Relaxed structures from a DFT study of the aqueous equilibrium [Ru(CH3N5)(OH)(H2O)4]²⁺ ⇌ [Ru(CH3N5)(OH)2(H2O)3]⁺ + H⁺; ligand, in any protonation state: 5-aminotetrazolate

They can include metastable forms and fragments. Learned potentials proposed many of the starting structures.

A dissolved species (1 C, 12 H, 5 N, 5 O and 1 Ru atoms, charge +2, doublet), relaxed in B3LYP-D4 in a continuum of water:
24
pbc="F F F"
Ru -0.836 0.7 0.629
N 2.116 -2.251 -2.629
C 1.65 -1.702 -1.508
N 0.646 -0.825 -1.4
N 0.559 -0.564 -0.085
N 1.414 -1.205 0.626
N 2.117 -1.93 -0.253
H 2.883 -2.915 -2.607
H 1.688 -2.014 -3.519
O -0.135 0.563 2.571
O -1.404 1.007 -1.33
O 0.49 2.35 0.412
O -2.351 2.048 1.298
O -2.108 -0.702 0.888
H 2.878 -2.537 0.056
H -0.808 0.646 3.27
H 0.402 -0.22 2.788
H -2.358 0.954 -1.515
H -0.946 0.367 -1.918
H 1.094 2.347 -0.35
H 0.084 3.233 0.439
H -2.091 2.607 2.051
H -3.163 1.592 1.58
H -1.819 -1.55 0.509

A dissolved species (1 C, 12 H, 5 N, 5 O and 1 Ru atoms, charge +2, doublet), relaxed in B3LYP-D4 in a continuum of water:
24
pbc="F F F"
Ru -0.595 -1.115 -0.085
N 1.761 3.603 -0.541
C 1.51 2.359 -0.135
N 0.486 1.583 -0.506
N 0.677 0.425 0.149
N 1.726 0.419 0.889
N 2.267 1.633 0.728
H 1.088 4.078 -1.136
H 2.524 4.137 -0.137
O -2.043 -0.165 1.146
O 0.075 -2.055 1.63
O 0.628 -2.08 -1.192
O -1.351 -0.079 -1.705
O -1.999 -2.698 -0.39
H 3.124 1.894 1.218
H -2.097 0.806 1.125
H -2.955 -0.494 1.067
H 0.997 -1.878 1.889
H -0.04 -3.022 1.649
H 1.427 -1.57 -1.407
H -2.32 -0.064 -1.796
H -1.038 0.852 -1.677
H -2.085 -3.305 0.366
H -1.767 -3.263 -1.148

A dissolved species (1 C, 12 H, 5 N, 5 O and 1 Ru atoms, charge +2, doublet), relaxed in B3LYP-D4 in a continuum of water:
24
pbc="F F F"
Ru -0.587 -1.129 -0.068
N 1.822 3.571 -0.427
C 1.572 2.312 -0.066
N 0.528 1.562 -0.438
N 0.71 0.387 0.187
N 1.772 0.345 0.908
N 2.331 1.553 0.765
H 2.673 4.039 -0.13
H 1.209 4.031 -1.092
O -2.008 -0.192 1.203
O 0.089 -2.119 1.616
O 0.611 -2.081 -1.215
O -1.352 -0.045 -1.651
O -1.951 -2.75 -0.344
H 3.202 1.788 1.245
H -2.054 0.779 1.199
H -2.924 -0.513 1.142
H 1.025 -1.99 1.853
H -0.075 -3.079 1.626
H 1.417 -1.578 -1.422
H -2.322 -0.018 -1.731
H -1.028 0.881 -1.609
H -1.773 -3.263 -1.152
H -2.886 -2.491 -0.4

A dissolved species (1 C, 12 H, 5 N, 5 O and 1 Ru atoms, charge +2, doublet), relaxed in B3LYP-D4 in a continuum of water:
24
pbc="F F F"
Ru 0.886 0.402 0.837
N -2.897 -0.975 -2.613
C -1.712 -0.917 -2.002
N -1.4 -0.191 -0.923
N -0.098 -0.442 -0.707
N 0.417 -1.258 -1.553
N -0.585 -1.57 -2.384
H -3.059 -1.638 -3.364
H -3.696 -0.515 -2.186
O 0.75 -1.367 1.897
O 0.907 2.233 -0.114
O 2.618 -0.063 0.165
O -1.008 0.937 1.635
O 1.914 1.349 2.447
H -0.44 -2.215 -3.162
H 0.855 -1.276 2.861
H -0.044 -1.911 1.754
H 0.996 2.231 -1.083
H 1.578 2.853 0.225
H 2.564 -0.628 -0.625
H -1.1 1.821 2.029
H -1.707 0.844 0.957
H 1.46 1.311 3.306
H 2.803 0.986 2.602

A dissolved species (1 C, 12 H, 5 N, 5 O and 1 Ru atoms, charge +2, doublet), relaxed in B3LYP-D4 in a continuum of water:
24
pbc="F F F"
Ru -0.055 0.81 0.428
N -1.203 -2.255 -0.978
C 0.014 -1.805 -1.247
N 0.594 -0.673 -0.795
N 1.843 -0.618 -1.324
N 2.061 -1.629 -2.06
N 0.945 -2.387 -2.034
H -1.808 -1.708 -0.367
H -1.532 -3.128 -1.381
O -0.718 1.865 -1.025
O -0.596 2.298 1.826
O 1.873 1.605 0.27
O 0.579 -0.375 2.079
O -2.009 0.021 0.648
H -0.01 2.11 -1.645
H -1.555 2.417 1.945
H 1.896 2.531 -0.028
H 0.103 -0.25 2.917
H -2.302 -0.056 1.573
H 0.884 -3.261 -2.559
H 2.383 1.088 -0.39
H -2.681 0.564 0.199
H 1.527 -0.348 2.293
H -0.234 3.184 1.654

A dissolved species (1 C, 12 H, 5 N, 5 O and 1 Ru atoms, charge +2, doublet), relaxed in B3LYP-D4 in a continuum of water:
24
pbc="F F F"
Ru -0.319 -0.297 -0.809
N -0.165 1.824 2.045
C 0.891 1.117 1.674
N 0.994 0.276 0.623
N 2.256 -0.226 0.626
N 2.922 0.247 1.599
N 2.103 1.085 2.27
H -0.125 2.423 2.864
H -1.026 1.744 1.504
O 0.163 1.146 -1.971
O -1.896 0.928 -0.094
O -1.666 -1.035 -2.257
O 1.195 -1.547 -1.541
O -0.944 -1.862 0.492
H 2.422 1.588 3.1
H 1.065 1.04 -2.317
H -2.135 1.63 -0.726
H -2.72 0.445 0.092
H -1.463 -1.918 -2.61
H -2.601 -1.057 -1.987
H 2.016 -1.398 -1.027
H 1.425 -1.383 -2.473
H -0.496 -2.719 0.385
H -1.896 -2.051 0.538

A dissolved species (1 C, 12 H, 5 N, 5 O and 1 Ru atoms, charge +2, doublet), relaxed in B3LYP-D4 in a continuum of water:
24
pbc="F F F"
Ru 0.82 -0.274 -0.285
N -2.087 1.783 -0.233
C -1.748 1.07 0.829
N -0.685 0.249 0.967
N -0.73 -0.266 2.224
N -1.739 0.18 2.852
N -2.393 1.013 2.014
H -1.516 1.714 -1.075
H -2.923 2.361 -0.223
O 1.896 1.238 0.184
O 1.627 -1.37 1.315
O 0.084 0.876 -1.905
O 2.304 -1.014 -1.585
O -0.373 -1.93 -0.895
H -3.246 1.496 2.304
H 2.297 1.125 1.063
H 1.77 -2.312 1.117
H 1.004 -1.341 2.071
H 0.697 1.583 -2.176
H -0.1 0.358 -2.709
H 3.171 -1.187 -1.178
H 2.477 -0.461 -2.367
H -0.191 -2.78 -0.458
H -0.415 -2.112 -1.849

A dissolved species (1 C, 12 H, 5 N, 5 O and 1 Ru atoms, charge +2, doublet), relaxed in B3LYP-D4 in a continuum of water:
24
pbc="F F F"
Ru 0.445 0.688 0.212
N -2.804 -0.673 -0.121
C -1.802 -1.216 -0.836
N -0.493 -0.805 -0.811
N 0.172 -1.542 -1.681
N -0.704 -2.346 -2.188
N -1.937 -2.211 -1.719
H -3.678 -1.188 -0.069
H -2.572 -0.073 0.664
O -0.696 0.367 1.919
O -0.85 1.919 -0.47
O 1.668 0.979 -1.424
O 1.882 -0.684 0.962
O 1.405 2.292 1.242
H 1.655 -1.628 1.018
H 2.517 1.422 -1.245
H 1.878 2.024 2.049
H -0.696 -0.544 2.265
H -0.694 2.806 -0.101
H -0.452 -3.039 -2.899
H 2.061 2.773 0.707
H 1.869 0.18 -1.948
H 2.304 -0.449 1.806
H -0.479 0.948 2.671

A dissolved species (1 C, 12 H, 5 N, 5 O and 1 Ru atoms, charge +2, doublet), relaxed in B3LYP-D4 in a continuum of water:
24
pbc="F F F"
Ru 0.223 -0.77 -0.436
N 0.724 2.336 1.234
C -0.478 1.993 0.795
N -0.828 0.863 0.144
N -2.161 0.934 -0.104
N -2.641 2.02 0.345
N -1.622 2.701 0.911
H 1.509 1.708 1.062
H 0.869 3.225 1.703
O -1.608 -1.602 -1.02
O 2.097 0.017 0.166
O 0.574 -0.067 -2.181
O 1.214 -2.573 -0.891
O -0.071 -1.548 1.525
H -0.237 -0.014 -2.716
H 0.68 -2.014 1.93
H 2.171 -2.49 -1.048
H 2.629 -0.594 0.706
H -2.315 -0.929 -0.926
H -1.769 3.615 1.343
H 2.659 0.261 -0.592
H 0.856 -3.067 -1.649
H -0.849 -2.117 1.65
H -1.627 -1.886 -1.951

A dissolved species (1 C, 12 H, 5 N, 5 O and 1 Ru atoms, charge +2, doublet), relaxed in B3LYP-D4 in a continuum of water:
24
pbc="F F F"
Ru -0.652 0.413 -0.485
N 0.746 -1.262 2.332
C 1.524 -0.617 1.476
N 1.151 0.059 0.369
N 2.278 0.56 -0.2
N 3.301 0.237 0.478
N 2.868 -0.496 1.527
H 1.146 -1.738 3.136
H -0.261 -1.276 2.169
O -0.982 1.973 0.574
O 0.37 1.564 -1.912
O -0.362 -1.36 -1.63
O -2.463 0.655 -1.535
O -1.739 -0.673 0.976
H 3.519 -0.87 2.219
H -0.429 2.719 0.285
H 1.335 1.488 -1.757
H 0.219 1.281 -2.831
H -1.133 -1.942 -1.743
H 0.026 -1.242 -2.514
H -3.267 0.552 -0.997
H -2.564 1.495 -2.016
H -2.265 -1.409 0.616
H -2.367 -0.11 1.464

A dissolved species (1 C, 12 H, 5 N, 5 O and 1 Ru atoms, charge +2, doublet), relaxed in B3LYP-D4 in a continuum of water:
24
pbc="F F F"
Ru -0.838 0.895 0.31
N 2.311 -2.947 -1.515
C 1.68 -2.141 -0.661
N 0.83 -1.155 -0.966
N 0.475 -0.628 0.218
N 1.026 -1.205 1.224
N 1.795 -2.163 0.692
H 2.12 -2.869 -2.51
H 2.906 -3.698 -1.181
O -2.249 2.496 0.409
O -0.771 0.916 -1.752
O -2.343 -0.283 0.353
O 0.748 2.31 0.291
O -0.749 1.017 2.374
H -0.293 0.117 -2.071
H -2.076 3.232 -0.203
H -2.104 -1.21 0.183
H -1.551 1.368 2.802
H 1.522 2.124 -0.269
H -3.159 2.207 0.218
H -1.63 0.953 -2.209
H 2.352 -2.779 1.286
H -0.506 0.206 2.854
H 0.503 3.236 0.123

A dissolved species (1 C, 12 H, 5 N, 5 O and 1 Ru atoms, charge +2, doublet), relaxed in B3LYP-D4 in a continuum of water:
24
pbc="F F F"
Ru -0.801 0.725 0.643
N 2.064 -2.291 -2.632
C 1.619 -1.729 -1.508
N 0.623 -0.845 -1.391
N 0.572 -0.556 -0.079
N 1.442 -1.188 0.621
N 2.118 -1.934 -0.262
H 2.772 -3.018 -2.602
H 1.568 -2.122 -3.502
O -0.076 0.61 2.58
O -1.395 1.002 -1.315
O 0.533 2.36 0.382
O -2.274 2.114 1.325
O -2.074 -0.669 0.941
H 2.882 -2.541 0.04
H -0.738 0.747 3.282
H 0.418 -0.196 2.815
H -2.351 0.934 -1.487
H -0.939 0.35 -1.892
H 1.094 2.363 -0.412
H 0.14 3.247 0.447
H -2.19 2.359 2.263
H -3.185 1.784 1.227
H -1.821 -1.507 0.517

A dissolved species with 12 outer waters (1 C, 36 H, 5 N, 17 O and 1 Ru atoms, charge +2, doublet), relaxed in B3LYP-D4 in a continuum of water:
60
pbc="F F F"
Ru -0.021 -0.394 -0.39
N 0.529 2.587 1.411
C 1.231 1.502 1.722
N 1.156 0.285 1.141
N 2.047 -0.511 1.786
N 2.654 0.142 2.694
N 2.176 1.4 2.678
H 0.615 3.422 1.981
H -0.281 2.461 0.8
O 0.922 0.694 -1.723
O -1.386 1.206 -0.109
O -1.251 -1.208 -1.838
O 1.287 -1.989 -0.812
O -1.085 -1.486 1.042
H 2.527 2.13 3.349
H 1.741 0.246 -2.009
H -1.756 1.575 -0.96
H -2.178 0.867 0.383
H -1.248 -2.211 -1.842
H -2.201 -0.913 -1.84
H 1.493 -2.584 -0.052
H 2.163 -1.635 -1.126
H -1.028 -2.478 1.011
H -2.036 -1.209 1.096
O -2.51 2.066 -2.375
H -1.777 1.951 -3.042
H -2.807 2.986 -2.437
O 1.9 -3.321 1.489
H 2.068 -2.392 1.772
H 2.758 -3.773 1.5
O -3.424 -0.23 0.896
H -3.822 -0.328 0.004
H -4.15 -0.038 1.538
O 4.23 1.338 -0.163
H 3.617 2.017 -0.542
H 5.121 1.691 -0.306
O -1.182 -3.857 -1.773
H -2.026 -4.28 -1.992
H -1.021 -4.069 -0.824
O -3.78 -0.275 -1.84
H -4.407 -0.619 -2.494
H -3.527 0.631 -2.141
O 3.422 -0.717 -1.735
H 4.113 -1.051 -2.325
H 3.837 -0.018 -1.166
O -0.652 -4.119 0.93
H 0.283 -4.037 1.228
H -1.092 -4.718 1.553
O -0.364 1.588 -3.882
H -0.483 0.848 -4.496
H 0.14 1.21 -3.107
O -5.345 0.313 2.77
H -5.721 1.204 2.685
H -6.115 -0.278 2.738
O 2.326 2.978 -1.286
H 2.602 3.241 -2.176
H 1.713 2.211 -1.429
O 3.056 3.324 4.399
H 3.998 3.536 4.299
H 2.954 3.089 5.336

A dissolved species with 12 outer waters (1 C, 36 H, 5 N, 17 O and 1 Ru atoms, charge +2, doublet), relaxed in B3LYP-D4 in a continuum of water:
60
pbc="F F F"
Ru -0.42 0.568 -0.344
N 3.14 -0.799 -4.116
C 2.412 -0.814 -2.994
N 1.479 0.08 -2.64
N 1.052 -0.319 -1.433
N 1.648 -1.387 -1.033
N 2.512 -1.72 -1.994
H 3.722 -1.597 -4.353
H 2.891 -0.148 -4.854
O 0.813 0.693 1.307
O -1.583 0.613 -2.021
O 0.262 2.485 -0.771
O -2.001 1.468 0.777
O -1.132 -1.188 0.175
H 3.164 -2.546 -1.836
H 0.338 1.089 2.096
H 1.272 -0.14 1.595
H -2.573 0.71 -1.873
H -1.447 -0.161 -2.639
H 0.392 2.714 -1.733
H -0.216 3.227 -0.3
H -1.678 1.649 1.701
H -2.749 0.831 0.872
H -0.807 -1.913 -0.383
O -0.716 -2.062 2.691
H -1.153 -2.923 2.772
H -0.949 -1.727 1.783
O -1.036 4.356 0.602
H -1.876 3.882 0.715
H -0.673 4.425 1.514
O -1.205 -0.285 4.751
H -1.086 -0.956 4.035
H -2.12 -0.394 5.051
O -1.129 -1.499 -3.57
H -1.904 -1.832 -4.05
H -0.481 -1.289 -4.261
O 1.886 -1.767 1.779
H 1.052 -2.082 2.197
H 1.737 -1.866 0.814
O -4.177 0.813 -1.591
H -4.241 0.219 -0.808
H -4.702 0.386 -2.285
O 4.04 -3.529 1.443
H 3.888 -4.369 1.902
H 3.276 -2.958 1.689
O -3.71 -0.669 0.653
H -4.122 -1.122 1.403
H -2.829 -1.098 0.496
O 0.775 2.691 -3.376
H 1.015 1.735 -3.308
H -0.029 2.715 -3.918
O 4.122 -3.737 -1.291
H 3.8 -4.616 -1.546
H 4.086 -3.72 -0.299
O -0.745 1.791 3.091
H -0.531 2.696 3.404
H -0.941 1.183 3.847
O -0.096 4.457 3.261
H 0.845 4.661 3.383
H -0.565 5.098 3.819

A dissolved species (1 C, 11 H, 5 N, 5 O and 1 Ru atoms, charge +1, doublet), relaxed in B3LYP-D4 in a continuum of water:
23
pbc="F F F"
Ru -0.703 -0.456 -0.504
N 0.46 1.623 2.066
C 1.339 0.896 1.387
N 1.068 0.065 0.361
N 2.24 -0.485 -0.035
N 3.206 -0.044 0.67
N 2.676 0.819 1.565
H -0.522 1.567 1.762
H 0.763 2.239 2.813
O -1.682 0.87 0.555
O -0.395 1.015 -2.052
O 0.427 -1.738 -1.811
O -0.967 -1.934 0.726
O -2.525 -1.086 -1.454
H 3.262 1.305 2.245
H -2.641 0.752 0.465
H -1.206 1.371 -2.451
H 0.133 1.788 -1.791
H 0.118 -2.658 -1.86
H 1.359 -1.773 -1.519
H -0.245 -1.987 1.373
H -3.18 -0.377 -1.575
H -2.985 -1.771 -0.937

A dissolved species (1 C, 11 H, 5 N, 5 O and 1 Ru atoms, charge +1, doublet), relaxed in B3LYP-D4 in a continuum of water:
23
pbc="F F F"
Ru -0.346 0.65 0.646
N -0.712 -1.815 -1.823
C 0.484 -1.629 -1.278
N 0.804 -0.718 -0.338
N 2.12 -0.866 -0.061
N 2.627 -1.798 -0.769
N 1.632 -2.292 -1.538
H -1.472 -1.201 -1.494
H -0.857 -2.528 -2.529
O 0.192 2.168 -0.79
O -1.918 0.191 -0.432
O 1.446 1.283 1.65
O -0.728 -0.59 2.09
O -1.48 2.104 1.751
H -2.72 0.615 -0.088
H -1.887 1.72 2.547
H 1.38 1.356 2.617
H -0.298 -1.447 1.936
H -0.487 2.844 -0.956
H 1.799 -3.053 -2.197
H -2.216 2.505 1.256
H 0.462 1.844 -1.666
H 2.174 0.658 1.465

A dissolved species (1 C, 11 H, 5 N, 5 O and 1 Ru atoms, charge +1, doublet), relaxed in B3LYP-D4 in a continuum of water:
23
pbc="F F F"
Ru -0.379 0.625 0.63
N -0.793 -1.794 -1.874
C 0.408 -1.634 -1.332
N 0.745 -0.746 -0.376
N 2.06 -0.92 -0.106
N 2.55 -1.847 -0.832
N 1.545 -2.312 -1.606
H -1.54 -1.167 -1.542
H -0.947 -2.483 -2.602
O 0.187 2.161 -0.778
O -1.959 0.218 -0.451
O 1.424 1.216 1.645
O -0.779 -0.632 2.054
O -1.576 2.049 1.712
H -2.731 0.701 -0.116
H -1.116 2.876 1.936
H 1.358 1.266 2.613
H -0.371 -1.496 1.883
H -0.478 2.855 -0.922
H 1.697 -3.064 -2.28
H -1.887 1.692 2.562
H 0.438 1.848 -1.663
H 2.144 0.587 1.446

A dissolved species with 12 outer waters (1 C, 35 H, 5 N, 17 O and 1 Ru atoms, charge +1, doublet), relaxed in B3LYP-D4 in a continuum of water:
59
pbc="F F F"
Ru 0.05 0.358 -0.706
N 1.314 2.022 2.1
C 2.174 1.576 1.184
N 1.858 0.939 0.042
N 3.018 0.619 -0.574
N 4.014 1.029 0.114
N 3.52 1.631 1.216
H 0.317 1.97 1.85
H 1.64 2.616 2.856
O -0.942 1.476 0.601
O 0.208 1.887 -2.127
O 1.092 -0.812 -2.161
O 0.033 -1.209 0.499
O -1.818 -0.247 -1.548
H 4.151 2.047 1.943
H -1.798 1.052 0.774
H -0.514 1.991 -2.806
H 0.438 2.794 -1.784
H 0.945 -1.783 -1.986
H 2.05 -0.657 -2.065
H 0.801 -1.199 1.111
H -2.442 0.517 -1.603
H -2.31 -0.965 -1.072
O 0.499 -3.739 2.917
H -0.362 -3.343 2.663
H 0.761 -4.284 2.136
O 1.324 -5.119 0.651
H 1.037 -4.504 -0.07
H 0.844 -5.944 0.483
O -1.912 3.773 -0.231
H -1.511 2.935 0.155
H -2.325 4.237 0.512
O -3.378 2.015 -1.784
H -3.014 2.729 -1.206
H -4.343 2.059 -1.706
O -3.202 -2.258 -0.362
H -2.849 -2.342 0.561
H -4.161 -2.151 -0.283
O 0.481 -3.227 -1.167
H -0.381 -3.549 -1.528
H 0.238 -2.572 -0.452
O 5.226 2.702 3.086
H 5.079 3.647 3.256
H 5.163 2.283 3.96
O -1.741 2.113 -3.949
H -1.742 2.975 -4.394
H -2.484 2.153 -3.3
O 0.639 4.307 -1.076
H -0.294 4.351 -0.757
H 0.727 5.026 -1.72
O 2.086 -1.536 2.394
H 1.57 -2.325 2.695
H 1.986 -0.882 3.101
O -1.809 -2.328 1.957
H -2.136 -1.719 2.636
H -1.127 -1.806 1.426
O -1.991 -4.071 -2.037
H -2.176 -3.803 -2.949
H -2.521 -3.455 -1.477
